Relaxed structures from a DFT study of Si on Hf's site in HfZrO4 (P21)

They can include metastable forms and reference structures, such as a clean host or a free molecule. Learned potentials proposed many of the starting structures, and made any amorphous part.

A periodic cell (Hf15O64SiZr16, charge +4), relaxed in HSE06:
96
Lattice="-0.0046 0 10.5321 10.0993 0 5.2652 -0.0023 10.1551 5.266" pbc="T T T"
O 2.15 0.657 1.83
Zr 1.155 2.593 2.462
O 2.861 3.244 3.299
O 0.132 1.309 3.817
O 5.243 1.26 3.838
O 0.22 6.433 3.85
O 0.209 3.867 4.019
O 2.791 0.8 4.462
Hf 3.853 2.562 5.071
Hf 6.248 0.015 5.38
Hf 1.154 5.148 5.359
Hf 1.183 0.044 5.479
O 7.226 3.251 5.994
O 2.228 3.394 6.026
O 2.25 7.26 6.227
O 4.85 1.241 6.405
O 9.835 1.255 6.402
O 4.903 6.29 6.459
O 4.896 3.765 6.693
O 7.265 5.843 7.145
O 2.266 6.083 7.066
O 7.16 0.695 7.192
O 2.196 0.792 7.265
Zr 6.228 2.493 7.735
Zr 1.191 2.6 7.723
Zr 6.255 7.62 7.684
Zr 1.046 7.751 7.899
Zr 8.923 5.115 8.034
Zr 8.846 0.04 8.108
Zr 3.997 5.043 8.075
Zr 3.939 10.134 8.09
O 7.917 3.293 8.582
O 7.95 8.342 8.571
O 2.812 8.4 8.624
O 2.856 3.3 8.665
O 4.884 1.23 9.123
O 5.273 6.336 9.089
O 0.198 6.381 9.142
O 0.222 1.252 9.242
O 0.189 3.845 9.278
O 5.265 3.812 9.31
O 5.232 8.876 9.263
O 0.139 8.954 9.414
O 2.854 5.83 9.725
O 7.79 0.82 9.77
O 7.958 5.82 9.803
Hf 8.915 2.588 10.335
Hf 3.879 7.584 10.324
Hf 3.913 2.663 10.418
Hf 8.915 7.606 10.359
Si 0.441 0.121 10.618
Hf 6.15 0.004 10.67
Hf 1.193 5.086 10.683
Hf 6.285 5.089 10.69
O 2.101 0.383 10.945
O 7.244 3.28 11.238
O 7.29 8.39 11.225
O 2.199 3.308 11.263
O 2.31 8.486 11.326
O 4.783 1.264 11.724
O 4.895 6.345 11.698
O 9.903 1.311 11.752
O 9.895 6.424 11.8
O 4.888 3.802 11.9
O 9.944 3.877 11.897
O 4.918 8.848 11.867
O 10.085 9.068 11.869
O 7.166 0.702 12.426
O 7.238 5.804 12.427
O 2.229 5.896 12.378
Zr 6.243 2.538 12.989
Zr 1.236 7.631 12.983
Zr 6.301 7.613 12.951
Zr 3.899 10.031 13.135
Zr 8.867 0.023 13.291
Zr 3.875 5.06 13.28
Zr 8.933 5.114 13.3
O 7.925 3.274 13.85
O 8.024 8.309 13.823
O 2.81 8.435 14.066
O 5.268 6.338 14.352
O 5.302 8.876 14.475
O 5.231 3.797 14.563
O 0.116 9.06 14.76
O 2.921 5.704 14.994
O 7.922 0.768 15.062
O 7.927 5.801 15.08
Hf 4.018 7.504 15.516
Hf 8.894 2.627 15.587
Hf 8.89 7.595 15.675
Hf 6.255 5.027 15.95
O 7.212 8.394 16.468
O 9.947 6.364 17.004
O 4.781 8.849 17.122
O 9.915 3.818 17.18
O 9.968 8.899 17.279

A periodic cell (Hf15O64SiZr16, charge +3, net moment 1 μB), relaxed in HSE06:
96
Lattice="-0.0046 0 10.5321 10.0993 0 5.2652 -0.0023 10.1551 5.266" pbc="T T T"
O 2.162 0.663 1.827
Zr 1.157 2.611 2.471
O 2.88 3.23 3.292
O 0.147 1.312 3.821
O 5.253 1.265 3.839
O 0.217 6.441 3.862
O 0.219 3.881 4.028
O 2.812 0.768 4.459
O 7.938 0.76 4.54
O 2.95 5.681 4.501
Hf 3.86 2.561 5.066
Hf 6.26 0.018 5.392
Hf 1.2 5.189 5.433
Hf 1.182 0.031 5.458
O 2.202 3.312 5.992
O 7.217 3.258 5.992
O 2.101 7.559 5.962
O 4.857 1.249 6.409
O 9.847 1.263 6.406
O 4.891 6.309 6.461
O 4.876 3.778 6.69
O 7.17 0.708 7.202
O 2.162 5.808 7.225
O 7.259 5.833 7.154
O 2.188 0.763 7.264
Zr 6.224 2.516 7.738
Zr 1.194 2.598 7.715
Zr 6.258 7.611 7.69
Zr 1.129 7.665 7.805
Zr 8.87 0.031 8.105
Zr 3.918 5.062 8.056
Zr 8.934 5.124 8.053
Zr 3.953 10.13 8.085
O 7.919 3.301 8.59
O 7.959 8.345 8.569
O 2.862 8.359 8.587
O 2.859 3.252 8.671
O 4.905 1.236 9.126
O 5.255 6.341 9.085
O 0.202 6.38 9.142
O 0.219 1.257 9.242
O 0.186 3.844 9.29
O 5.259 3.809 9.318
O 5.254 8.886 9.269
O 0.168 8.94 9.37
O 7.816 0.81 9.782
O 2.879 5.811 9.805
O 7.943 5.837 9.803
Hf 8.933 2.601 10.338
Hf 3.889 7.586 10.321
Hf 3.915 2.665 10.42
Hf 8.925 7.623 10.358
Si 0.446 0.121 10.617
Hf 6.17 0 10.67
Hf 1.187 5.092 10.687
Hf 6.273 5.094 10.682
O 2.104 0.408 10.937
O 7.245 3.281 11.235
O 7.287 8.388 11.23
O 2.196 3.311 11.268
O 2.284 8.451 11.286
O 4.795 1.267 11.723
O 4.894 6.352 11.708
O 9.903 1.306 11.751
O 9.847 6.422 11.804
O 4.885 3.811 11.906
O 9.934 3.87 11.903
O 4.915 8.855 11.87
O 10.069 9.07 11.852
O 7.171 0.705 12.435
O 7.223 5.792 12.44
O 2.205 5.878 12.422
Zr 6.245 2.547 12.986
Zr 1.23 7.637 12.988
Zr 6.29 7.607 12.965
Zr 3.909 10.047 13.142
Zr 8.874 0.028 13.287
Zr 3.877 5.07 13.292
Zr 8.935 5.114 13.307
O 8.006 8.323 13.831
O 7.93 3.263 13.854
O 2.838 8.427 13.994
O 5.256 6.347 14.358
O 5.29 8.882 14.491
O 5.242 3.802 14.561
O 0.132 9.068 14.74
O 7.923 5.807 15.082
Hf 8.894 2.63 15.597
Hf 3.97 7.528 15.552
Hf 8.916 7.606 15.651
Hf 6.242 5.046 15.956
O 7.227 8.389 16.47
O 9.941 6.37 17.009
O 4.803 8.856 17.13
O 9.907 3.825 17.188
O 9.963 8.903 17.258

A periodic cell (Hf15O64SiZr16, charge +2), relaxed in HSE06:
96
Lattice="-0.0046 0 10.5321 10.0993 0 5.2652 -0.0023 10.1551 5.266" pbc="T T T"
O 0.311 1.238 0.938
Zr 1.107 2.685 2.514
O 2.844 3.293 3.333
O 0.102 1.296 3.698
O 5.231 1.255 3.87
O 0.191 6.474 3.906
O 0.189 3.872 4.053
O 2.725 0.802 4.288
O 2.857 5.861 4.547
O 7.95 0.748 4.578
Hf 3.864 2.527 5.078
Hf 6.257 0.023 5.457
Hf 1.197 5.12 5.472
O 2.208 3.314 5.955
O 7.244 3.266 5.992
O 2.188 8.184 6.048
O 2.051 9.57 6.38
O 4.876 1.27 6.454
O 4.91 6.332 6.478
O 4.874 3.803 6.699
O 2.243 0.801 7.073
O 7.298 0.792 7.167
O 2.174 5.819 7.205
O 7.258 5.843 7.183
Zr 1.214 2.582 7.69
Zr 6.228 2.564 7.755
Zr 1.112 7.639 7.812
Zr 6.295 7.604 7.762
Zr 3.847 0 8.036
Zr 3.871 5.109 8.061
Zr 8.914 5.161 8.126
Zr 3.959 10.045 8.103
O 2.852 3.334 8.621
O 7.887 3.347 8.64
O 2.871 8.345 8.652
O 8.006 8.373 8.663
O 0.174 1.289 9.015
O 5.114 1.271 9.129
O 0.166 6.35 9.149
O 5.238 6.364 9.128
O 0.178 3.813 9.342
O 5.224 3.823 9.34
O 5.244 8.91 9.31
O 0.139 8.888 9.424
O 2.564 0.877 9.745
O 7.83 0.786 9.833
O 2.849 5.833 9.843
O 7.915 5.873 9.845
Si 1.084 0.326 10.278
Hf 8.89 2.551 10.344
Hf 3.835 2.589 10.353
Hf 3.876 7.597 10.38
Hf 8.982 7.703 10.466
Hf 6.189 0.012 10.72
Hf 1.173 5.082 10.701
Hf 6.247 5.083 10.703
Hf 1.182 10.148 10.705
O 2.2 3.313 11.31
O 7.239 3.277 11.271
O 2.235 8.406 11.274
O 7.217 8.372 11.268
O 9.912 1.264 11.661
O 4.866 6.344 11.75
O 4.701 1.231 11.765
O 9.913 6.328 11.772
O 4.866 3.799 11.95
O 9.919 3.804 11.946
O 4.869 8.904 11.954
O 9.741 8.762 12.116
O 7.163 0.747 12.475
O 2.177 5.834 12.461
O 7.224 5.802 12.472
Zr 6.213 2.559 13.017
Zr 1.246 7.622 13.038
Zr 6.23 7.613 12.995
Zr 8.87 0.016 13.302
Zr 3.862 5.08 13.32
Zr 8.914 5.076 13.338
Zr 8.851 10.061 13.379
O 7.91 3.257 13.911
O 2.894 8.39 13.927
O 7.851 8.338 13.986
O 5.236 6.34 14.391
O 5.201 3.803 14.6
O 5.249 8.901 14.595
O 0.317 9.139 14.85
O 7.908 5.806 15.112
Hf 8.925 2.54 15.623
Hf 3.979 7.575 15.601
Hf 8.896 7.578 15.697
Hf 6.239 5.038 15.98
O 7.281 8.425 16.586
O 9.931 6.347 17.043
O 9.857 3.793 17.237
O 4.881 8.83 17.208
O 9.986 8.893 17.33

A periodic cell (Hf15O64SiZr16, charge +1, net moment 1 μB), relaxed in HSE06:
96
Lattice="-0.0046 0 10.5321 10.0993 0 5.2652 -0.0023 10.1551 5.266" pbc="T T T"
O 2.145 0.547 1.788
Zr 1.181 2.485 2.383
O 2.854 3.225 3.295
O 0.106 1.275 3.703
O 5.211 1.264 3.817
O 0.195 6.435 3.871
O 0.187 3.839 4.035
O 2.807 0.755 4.493
O 7.851 0.765 4.52
O 2.84 5.823 4.543
Hf 3.852 2.533 5.068
Hf 6.241 0.008 5.415
Hf 1.158 5.089 5.433
Si 1.12 9.877 5.738
O 2.199 3.305 5.948
O 7.234 3.262 5.976
O 2.148 8.419 5.966
O 10.097 1.117 6.21
O 4.857 1.244 6.427
O 4.886 6.335 6.463
O 4.866 3.79 6.691
O 7.243 0.772 7.165
O 2.199 5.82 7.172
O 7.251 5.82 7.171
O 2.191 0.732 7.266
Zr 6.223 2.539 7.718
Zr 1.164 2.575 7.702
Zr 6.278 7.601 7.741
Zr 1.217 7.576 7.807
Zr 3.877 5.062 8.053
Zr 8.933 5.096 8.072
Zr 3.899 10.128 8.057
O 2.857 3.249 8.64
O 7.881 3.323 8.609
O 2.894 8.335 8.624
O 7.986 8.338 8.644
O 5.017 1.246 9.104
O 5.239 6.332 9.101
O 0.176 6.362 9.146
O 5.231 3.805 9.336
O 0.182 3.856 9.328
O 5.254 8.877 9.329
O 0.173 8.892 9.403
O 7.816 0.795 9.77
O 2.844 5.83 9.805
O 7.931 5.857 9.819
O 2.35 0.648 10.107
Hf 8.916 2.552 10.318
Hf 3.878 2.605 10.387
Hf 3.896 7.582 10.358
Hf 8.967 7.681 10.396
Hf 6.203 0.001 10.705
Hf 1.172 5.075 10.699
Hf 6.269 5.077 10.687
Hf 1.194 10.13 10.708
O 7.249 3.285 11.239
O 2.217 3.332 11.256
O 2.264 8.392 11.276
O 7.314 8.418 11.3
O 9.949 1.26 11.58
O 4.804 1.253 11.708
O 4.887 6.338 11.725
O 9.922 6.386 11.762
O 4.872 3.802 11.933
O 9.897 3.832 11.93
O 4.913 8.863 11.955
O 10.058 8.932 12.039
O 7.216 0.765 12.427
O 2.19 5.839 12.444
O 7.235 5.816 12.442
Zr 6.241 2.555 13.004
Zr 1.237 7.614 13.028
Zr 6.254 7.583 13.025
Zr 3.882 10.072 13.24
Zr 8.903 0.028 13.309
Zr 3.857 5.065 13.323
Zr 8.919 5.092 13.343
Zr 8.867 10.131 13.33
O 7.86 3.352 13.905
O 2.9 8.339 13.895
O 7.933 8.35 13.908
O 10.03 1.466 14.099
O 5.205 6.34 14.373
O 5.192 3.81 14.593
O 5.233 8.872 14.611
O 0.244 9.146 14.884
O 7.882 5.869 15.084
Hf 8.952 2.486 15.584
Hf 3.856 7.6 15.651
Hf 8.926 7.607 15.676
Hf 6.24 5.043 15.96
O 7.283 8.419 16.55
O 9.921 6.325 17.022
O 9.902 3.735 17.21
O 4.883 8.861 17.229
O 9.985 8.874 17.312

A periodic cell (Hf15O64SiZr16), relaxed in HSE06:
96
Lattice="-0.0046 0 10.5321 10.0993 0 5.2652 -0.0023 10.1551 5.266" pbc="T T T"
O 0.156 1.17 0.797
O 2.152 0.564 1.862
Zr 1.2 2.454 2.363
O 2.858 3.218 3.296
O 0.059 1.281 3.648
O 5.209 1.263 3.838
O 0.189 6.446 3.888
O 0.178 3.842 4.048
O 7.856 0.743 4.543
O 2.811 0.763 4.502
O 2.842 5.816 4.557
Hf 3.85 2.532 5.083
Hf 6.218 0.015 5.447
Hf 1.155 5.098 5.436
O 2.195 3.323 5.945
O 7.226 3.261 5.976
O 2.189 8.481 5.955
O 4.846 1.264 6.462
O 4.892 6.336 6.477
O 4.865 3.807 6.696
O 2.17 0.735 7.172
O 7.272 0.792 7.16
O 7.245 5.811 7.186
O 2.196 5.856 7.171
Zr 6.213 2.543 7.727
Zr 1.165 2.56 7.684
Zr 1.191 7.629 7.78
Zr 6.28 7.597 7.765
Zr 3.86 5.07 8.068
Zr 8.928 5.095 8.095
Zr 3.88 10.132 8.058
O 2.856 3.247 8.608
O 7.867 3.33 8.618
O 2.885 8.334 8.634
O 7.998 8.336 8.662
O 5.097 1.238 9.112
O 5.228 6.33 9.113
O 0.175 6.375 9.138
O 5.205 3.787 9.343
O 0.184 3.858 9.328
O 0.158 8.886 9.386
O 5.26 8.87 9.353
O 7.824 0.765 9.785
O 2.839 5.825 9.819
O 7.925 5.861 9.834
O 2.573 0.644 9.899
Hf 8.905 2.542 10.304
Hf 3.824 2.513 10.364
Hf 3.887 7.595 10.378
Hf 9 7.736 10.417
Hf 1.167 5.075 10.705
Hf 6.262 5.064 10.689
Hf 1.202 10.122 10.686
O 2.218 3.332 11.24
O 7.246 3.276 11.241
O 2.226 8.364 11.265
O 7.306 8.425 11.321
O 9.947 1.254 11.539
O 4.817 1.246 11.728
O 4.875 6.337 11.732
O 9.917 6.393 11.764
O 4.872 3.795 11.947
O 9.897 3.833 11.935
O 4.873 8.885 11.986
O 10.014 8.935 12.016
O 7.212 0.764 12.439
O 2.172 5.822 12.462
O 7.218 5.812 12.456
Zr 6.23 2.557 13.008
Zr 1.223 7.622 13.038
Zr 6.211 7.596 13.018
Zr 8.89 0.016 13.298
Zr 3.849 5.054 13.322
Zr 8.907 5.096 13.345
Zr 8.845 10.074 13.328
Zr 3.783 10.12 13.356
O 7.854 3.355 13.905
O 2.909 8.293 13.884
O 7.9 8.329 13.934
O 9.983 1.487 14.041
O 5.206 6.332 14.379
O 5.189 3.805 14.603
O 5.225 8.861 14.639
O 0.314 9.156 14.828
O 7.896 5.854 15.104
Hf 8.95 2.485 15.573
Hf 3.867 7.588 15.662
Hf 8.922 7.601 15.684
Hf 6.244 5.041 15.965
Hf 6.203 10.149 15.981
Si 1.336 10.021 16.145
O 7.286 8.408 16.576
O 9.911 6.319 17.037
O 9.891 3.723 17.217
O 4.894 8.857 17.254
O 9.968 8.872 17.292

A periodic cell (Hf15O64SiZr16, charge -1, net moment 1 μB), relaxed in HSE06:
96
Lattice="-0.0046 0 10.5321 10.0993 0 5.2652 -0.0023 10.1551 5.266" pbc="T T T"
O 2.143 0.639 1.846
Zr 1.097 2.547 2.43
O 2.845 3.238 3.327
O 0.209 1.271 3.875
O 5.23 1.27 3.85
O 0.189 6.345 3.866
O 0.162 3.811 4.049
O 2.853 0.735 4.526
O 7.875 0.738 4.57
O 2.852 5.817 4.557
Hf 3.847 2.542 5.084
Hf 1.159 0.016 5.422
Hf 1.162 5.081 5.431
O 2.245 8.476 5.949
O 2.183 3.295 5.967
O 7.225 3.253 5.973
O 4.869 6.33 6.445
O 4.822 1.265 6.458
O 9.704 1.412 6.658
O 4.861 3.8 6.692
O 2.157 0.716 7.209
O 7.135 0.674 7.223
O 2.178 5.841 7.166
O 7.217 5.801 7.18
Zr 6.22 2.522 7.73
Zr 1.136 2.552 7.739
Zr 1.127 7.643 7.739
Zr 6.235 7.61 7.732
Zr 8.937 0.025 8.015
Zr 3.847 5.07 8.053
Zr 8.904 5.109 8.081
Zr 3.901 10.14 8.093
O 2.86 3.23 8.621
O 7.892 3.289 8.61
O 2.852 8.342 8.601
O 7.877 8.352 8.623
O 0.007 1.408 8.976
O 5.164 1.274 9.12
O 5.205 6.345 9.091
O 0.167 6.383 9.122
O 5.214 3.813 9.336
O 0.174 3.86 9.33
O 0.175 8.909 9.312
O 5.203 8.887 9.329
O 7.885 0.762 9.803
O 2.841 5.805 9.814
O 7.901 5.845 9.823
O 2.872 0.612 9.917
Hf 8.907 2.538 10.352
Hf 3.865 2.555 10.381
Hf 3.843 7.601 10.36
Hf 8.983 7.697 10.352
Hf 6.223 0.012 10.704
Hf 1.147 5.105 10.715
Hf 6.233 5.087 10.685
Hf 6.216 10.151 10.713
O 2.167 3.268 11.237
O 7.226 3.282 11.235
O 2.179 8.364 11.236
O 7.237 8.358 11.233
O 4.836 1.266 11.749
O 9.92 1.289 11.688
O 4.854 6.34 11.712
O 9.917 6.359 11.729
O 4.852 3.803 11.943
O 9.895 3.827 11.944
O 4.848 8.877 11.944
O 9.893 8.855 11.979
O 7.217 0.746 12.44
O 7.21 5.797 12.449
O 2.162 5.804 12.452
Zr 6.233 2.546 13.001
Zr 6.243 7.623 12.979
Zr 1.139 7.673 13.012
Zr 8.942 0.008 13.343
Zr 3.83 5.068 13.318
Zr 8.899 5.093 13.343
Zr 3.844 10.129 13.313
O 7.866 3.326 13.891
O 2.902 8.297 13.856
O 7.905 8.321 13.881
O 5.219 6.342 14.359
O 0.165 8.868 14.474
O 5.195 3.81 14.596
O 5.247 8.883 14.587
O 7.898 5.831 15.101
Hf 8.943 2.494 15.629
Hf 3.919 7.59 15.591
Hf 8.905 7.649 15.621
Hf 6.234 5.042 15.96
Si 1.722 10.049 16.164
O 7.224 8.37 16.506
O 9.895 6.397 17.017
O 9.925 3.887 17.209
O 4.869 8.88 17.216
O 9.89 8.924 17.155

A periodic cell (Hf15O64SiZr16, charge -2), relaxed in HSE06:
96
Lattice="-0.0046 0 10.5321 10.0993 0 5.2652 -0.0023 10.1551 5.266" pbc="T T T"
O 2.197 0.706 1.898
Zr 1.117 2.522 2.423
O 2.848 3.258 3.338
O 0.229 1.261 3.881
O 5.231 1.277 3.852
O 0.191 6.314 3.861
O 0.165 3.795 4.046
O 2.874 0.735 4.563
O 7.866 0.734 4.576
O 2.849 5.825 4.56
Hf 3.852 2.542 5.085
Hf 1.17 0.011 5.413
Hf 1.164 5.067 5.421
O 2.185 3.283 5.968
O 7.235 3.262 5.965
O 2.262 8.475 6.003
O 4.853 6.336 6.448
O 4.824 1.272 6.47
O 9.636 1.452 6.717
O 4.866 3.805 6.686
O 2.151 0.702 7.235
O 7.122 0.651 7.224
O 2.167 5.819 7.17
O 7.21 5.794 7.184
Zr 1.14 2.544 7.732
Zr 6.234 2.527 7.721
Zr 6.219 7.612 7.732
Zr 1.138 7.664 7.696
Zr 8.938 0.018 8.018
Zr 3.843 5.068 8.053
Zr 8.908 5.095 8.071
Zr 3.883 10.154 8.081
O 2.875 3.218 8.612
O 7.901 3.284 8.606
O 2.846 8.351 8.622
O 7.818 8.364 8.639
O 5.247 1.291 9.119
O 5.201 6.346 9.096
O 0.169 6.383 9.114
O 5.226 3.821 9.329
O 0.189 3.855 9.327
O 0.182 8.906 9.299
O 5.191 8.884 9.338
O 7.908 0.745 9.81
O 2.848 5.801 9.811
O 7.899 5.835 9.818
O 3.035 0.627 9.944
Hf 8.917 2.527 10.35
Hf 3.882 2.547 10.38
Hf 3.837 7.609 10.361
Hf 8.957 7.677 10.35
Hf 6.23 0.014 10.7
Hf 1.151 5.109 10.708
Hf 6.233 5.088 10.691
Hf 6.209 10.143 10.71
O 2.19 3.279 11.231
O 7.236 3.282 11.23
O 7.206 8.336 11.231
O 2.17 8.351 11.241
O 9.934 1.28 11.672
O 4.849 6.339 11.719
O 9.919 6.334 11.716
O 4.874 1.283 11.76
O 9.895 3.816 11.941
O 4.871 3.812 11.952
O 9.812 8.802 11.996
O 4.835 8.876 11.954
O 7.226 0.751 12.436
O 2.164 5.803 12.452
O 7.216 5.798 12.451
Zr 6.241 2.548 13.005
Zr 6.229 7.622 12.987
Zr 1.132 7.664 13.003
Zr 3.832 5.072 13.324
Zr 8.908 5.093 13.342
Zr 3.862 10.152 13.34
O 7.87 3.336 13.893
O 2.878 8.319 13.872
O 7.881 8.318 13.895
O 10.048 1.427 14.186
O 5.214 6.341 14.365
O 0.085 8.8 14.402
O 5.203 3.812 14.598
O 5.243 8.884 14.59
O 7.902 5.827 15.1
Hf 8.946 2.48 15.625
Hf 3.879 7.618 15.606
Hf 8.908 7.651 15.607
Hf 6.232 5.057 15.957
Si 1.64 10.152 16.085
O 7.227 8.365 16.511
O 9.888 6.394 17.014
O 9.884 8.922 17.125
O 9.945 3.893 17.203
O 4.877 8.894 17.22
Zr 8.927 10.144 18.591

A periodic cell (Hf15O64SiZr16, charge +4), relaxed in DD-RSH-CAM:
96
Lattice="-0.0046 0 10.5321 10.0993 0 5.2652 -0.0023 10.1551 5.266" pbc="T T T"
O 2.158 0.677 1.822
Zr 1.155 2.587 2.468
O 2.84 3.265 3.316
O 0.112 1.306 3.798
O 5.227 1.253 3.822
O 0.206 6.43 3.834
O 0.194 3.861 4.032
O 2.777 0.814 4.455
Hf 3.846 2.551 5.077
Hf 6.252 0.01 5.376
Hf 1.155 5.139 5.358
Hf 1.191 0.027 5.48
O 7.241 3.271 6.012
O 2.244 3.416 6.04
O 2.271 7.269 6.249
O 4.863 1.234 6.392
O 9.827 1.245 6.388
O 4.917 6.281 6.439
O 0.009 9.076 6.638
O 4.91 3.758 6.712
O 7.287 5.866 7.125
O 2.273 6.084 7.057
O 7.178 0.716 7.176
O 2.217 0.811 7.25
Zr 6.232 2.485 7.741
Zr 1.194 2.591 7.726
Zr 6.258 7.611 7.685
Zr 1.053 7.742 7.906
Zr 8.917 5.104 8.029
Zr 8.841 0.032 8.102
Zr 3.99 5.032 8.07
Zr 3.935 10.122 8.087
O 7.897 3.315 8.599
O 2.799 8.418 8.636
O 7.929 8.364 8.585
O 2.842 3.31 8.678
O 4.875 1.231 9.106
O 5.256 6.332 9.067
O 0.179 6.37 9.124
O 0.213 1.241 9.24
O 0.174 3.836 9.288
O 5.248 3.813 9.324
O 5.219 8.873 9.272
O 0.135 8.938 9.425
O 2.838 5.845 9.711
O 7.776 0.833 9.756
O 7.936 5.839 9.778
Hf 8.91 2.572 10.339
Hf 3.88 7.575 10.326
Hf 3.917 2.655 10.423
Hf 8.904 7.593 10.36
Si 0.436 0.115 10.634
Hf 1.198 5.072 10.672
Hf 6.289 5.08 10.686
O 2.086 0.39 10.951
O 7.31 8.412 11.243
O 2.212 3.318 11.277
O 7.26 3.297 11.253
O 2.333 8.5 11.338
O 4.799 1.253 11.713
O 9.921 1.302 11.742
O 4.909 6.336 11.679
O 9.908 6.419 11.782
O 4.897 3.789 11.913
O 9.958 3.87 11.914
O 4.936 8.842 11.878
O 7.193 0.727 12.413
O 7.26 5.83 12.404
O 2.248 5.902 12.356
Zr 6.248 2.525 12.993
Zr 1.254 7.605 12.978
Zr 6.303 7.606 12.955
Zr 3.901 10.022 13.126
Zr 8.872 0.011 13.296
Zr 3.868 5.047 13.278
Zr 8.929 5.105 13.292
O 8.002 8.329 13.841
O 7.901 3.303 13.867
O 2.81 8.438 14.053
O 5.248 6.332 14.33
O 5.294 8.869 14.488
O 5.212 3.79 14.578
O 0.082 9.066 14.798
O 7.898 0.796 15.04
O 2.896 5.735 14.969
O 7.905 5.821 15.059
Hf 4.013 7.492 15.51
Hf 8.884 2.619 15.586
Hf 8.885 7.579 15.673
Hf 6.258 5.015 15.945
Hf 6.159 10.147 15.941
O 7.233 8.41 16.487
O 9.962 6.351 16.987
O 4.799 8.842 17.136
O 9.928 3.808 17.196
O 9.995 8.89 17.306

A periodic cell (Hf15O64SiZr16, charge +3, net moment 1 μB), relaxed in DD-RSH-CAM:
96
Lattice="-0.0046 0 10.5321 10.0993 0 5.2652 -0.0023 10.1551 5.266" pbc="T T T"
O 2.167 0.685 1.821
Zr 1.156 2.604 2.479
O 2.859 3.253 3.311
O 0.127 1.307 3.803
O 5.236 1.258 3.822
O 0.207 6.44 3.849
O 0.203 3.872 4.042
O 2.798 0.781 4.452
Hf 3.854 2.547 5.069
Hf 6.263 0.012 5.388
Hf 1.206 5.17 5.441
Hf 1.189 0.011 5.46
O 2.217 3.328 6.008
O 7.228 3.275 6.009
O 2.113 7.629 5.957
O 4.869 1.242 6.396
O 9.835 1.25 6.393
O 4.909 6.305 6.433
O 4.886 3.772 6.707
O 7.281 5.853 7.137
O 7.185 0.727 7.19
O 2.178 5.821 7.207
O 2.209 0.779 7.252
Zr 6.224 2.511 7.745
Zr 1.194 2.584 7.721
Zr 6.262 7.599 7.692
Zr 1.135 7.648 7.817
Zr 3.892 5.054 8.042
Zr 8.864 0.019 8.102
Zr 8.931 5.112 8.052
Zr 3.948 10.117 8.081
O 7.899 3.322 8.607
O 2.847 8.375 8.595
O 7.939 8.365 8.583
O 2.841 3.259 8.685
O 4.894 1.235 9.109
O 5.231 6.338 9.057
O 0.183 6.367 9.126
O 0.209 1.246 9.243
O 0.169 3.834 9.303
O 5.243 3.807 9.333
O 5.24 8.883 9.276
O 0.159 8.924 9.388
O 7.803 0.823 9.769
O 2.858 5.83 9.79
O 7.922 5.857 9.78
Hf 8.928 2.586 10.342
Hf 3.891 7.576 10.321
Hf 3.918 2.659 10.424
Hf 8.919 7.608 10.36
Si 0.438 0.116 10.636
Hf 1.19 5.077 10.68
Hf 6.276 5.081 10.674
O 2.086 0.416 10.947
O 7.26 3.297 11.249
O 7.31 8.41 11.246
O 2.208 3.322 11.284
O 2.308 8.465 11.298
O 4.811 1.255 11.712
O 9.92 1.293 11.742
O 4.909 6.341 11.685
O 9.867 6.413 11.789
O 4.893 3.798 11.92
O 9.945 3.858 11.923
O 4.935 8.847 11.878
O 10.093 9.074 11.886
O 7.198 0.731 12.423
O 7.247 5.816 12.416
O 2.225 5.883 12.403
Zr 6.25 2.535 12.99
Zr 1.251 7.61 12.985
Zr 6.298 7.598 12.962
Zr 3.914 10.037 13.128
Zr 8.878 0.014 13.293
Zr 3.87 5.059 13.293
Zr 8.931 5.104 13.3
O 7.988 8.337 13.845
O 7.905 3.292 13.872
O 2.84 8.437 13.987
O 5.244 6.342 14.331
O 5.29 8.876 14.499
O 5.223 3.796 14.576
O 0.097 9.075 14.779
O 2.923 5.723 15.014
O 7.908 0.788 15.051
O 7.903 5.824 15.064
Hf 3.989 7.525 15.535
Hf 8.883 2.62 15.597
Hf 8.911 7.589 15.652
Hf 6.182 10.145 15.942
Hf 6.246 5.033 15.951
O 7.249 8.405 16.488
O 9.956 6.356 16.995
O 4.822 8.85 17.142
O 9.92 3.813 17.205
O 9.991 8.891 17.29
